Relaxed surfaces of CaMg2Pt (Cmcm)

Miller indices refer to the conventional cell with roughly a = 4.3 Å, b = 10.5 Å, c = 8.1 Å. A slab's termination, or an adsorbate's site, needn't be the most stable one. Unless it was free, the lattice is the bulk crystal's, which may come from another functional.

A (010) slab (6 Ca, 12 Mg and 6 Pt atoms), relaxed in r2SCAN:
24
Lattice="4.2581 0 0 0 8.0716 0 0 0 29.6552" pbc="T T F"
Ca 0 6.054 7.593
Mg 2.129 0.528 8.612
Mg 2.129 3.508 8.612
Pt 0 2.018 9.463
Pt 2.129 6.054 9.594
Mg 0 4.52 10.512
Mg 0 7.588 10.512
Ca 2.129 2.018 11.622
Ca 2.129 6.054 12.762
Mg 0 0.473 13.88
Mg 0 3.563 13.88
Pt 2.129 2.018 14.642
Pt 0 6.054 15.013
Mg 2.129 4.509 15.775
Mg 2.129 7.598 15.775
Ca 0 2.018 16.893
Ca 0 6.054 18.033
Mg 2.129 0.484 19.143
Mg 2.129 3.552 19.143
Pt 0 2.018 20.061
Pt 2.129 6.054 20.192
Mg 0 4.564 21.043
Mg 0 7.543 21.043
Ca 2.129 2.018 22.062

A (041) slab (10 Ca, 20 Mg and 10 Pt atoms), relaxed in r2SCAN:
40
Lattice="4.2581 0 0 2.1291 16.9831 0 0 0 26.5652" pbc="T T F"
Mg 2.129 14.888 7.531
Mg 2.129 2.073 7.895
Pt 4.258 0.535 8.158
Ca 4.258 9.238 8.276
Mg 2.129 12.016 8.426
Ca 4.258 4.916 8.467
Pt 4.258 13.666 8.782
Mg 4.258 16.309 9.09
Mg 2.129 7.191 10.013
Pt 2.129 9.921 10.192
Mg 4.258 11.632 10.563
Ca 4.258 1.584 10.74
Ca 2.129 14.323 10.845
Mg 2.129 4.278 11.012
Pt 4.258 5.951 11.177
Mg 4.258 8.699 11.513
Mg 4.258 16.502 12.542
Pt 2.129 2.245 12.833
Mg 4.258 3.957 13.087
Ca 2.129 10.831 13.201
Ca 2.129 6.672 13.364
Mg 4.258 13.546 13.478
Pt 2.129 15.258 13.732
Mg 4.258 1.001 14.024
Mg 4.258 8.804 15.052
Pt 4.258 11.552 15.389
Mg 2.129 13.225 15.553
Ca 2.129 3.18 15.72
Ca 4.258 15.919 15.825
Mg 4.258 5.871 16.002
Pt 2.129 7.582 16.373
Mg 2.129 10.312 16.552
Mg 4.258 1.194 17.475
Pt 4.258 3.837 17.784
Mg 2.129 5.487 18.139
Ca 4.258 12.587 18.098
Ca 4.258 8.265 18.289
Pt 4.258 16.968 18.408
Mg 2.129 15.43 18.67
Mg 2.129 2.615 19.034

A (130) slab (8 Ca, 16 Mg and 8 Pt atoms), relaxed in r2SCAN:
32
Lattice="8.0716 0 0 0 8.2839 0 0 0 24.8046" pbc="T T F"
Ca 6.054 3.787 7.936
Pt 6.054 6.671 7.89
Mg 4.498 0.56 8.25
Mg 7.609 0.56 8.25
Mg 0.512 6.084 8.378
Mg 3.524 6.084 8.378
Ca 2.018 2.879 8.867
Pt 2.018 8.15 9.196
Pt 6.054 1.816 10.092
Ca 6.054 6.99 10.639
Mg 4.505 3.868 10.994
Mg 7.602 3.868 10.994
Mg 0.458 1.008 11.089
Mg 3.578 1.008 11.089
Ca 2.018 6.205 11.534
Pt 2.018 3.121 11.868
Pt 6.054 5.011 12.937
Ca 6.054 1.927 13.27
Mg 4.493 7.124 13.716
Mg 7.614 7.124 13.716
Mg 0.469 4.264 13.81
Mg 3.567 4.264 13.81
Ca 2.018 1.142 14.166
Pt 2.018 6.316 14.713
Pt 6.054 8.266 15.609
Ca 6.054 5.253 15.938
Mg 4.548 2.048 16.426
Mg 7.56 2.048 16.426
Mg 0.462 7.573 16.555
Mg 3.573 7.573 16.555
Pt 2.018 1.461 16.914
Ca 2.018 4.345 16.868
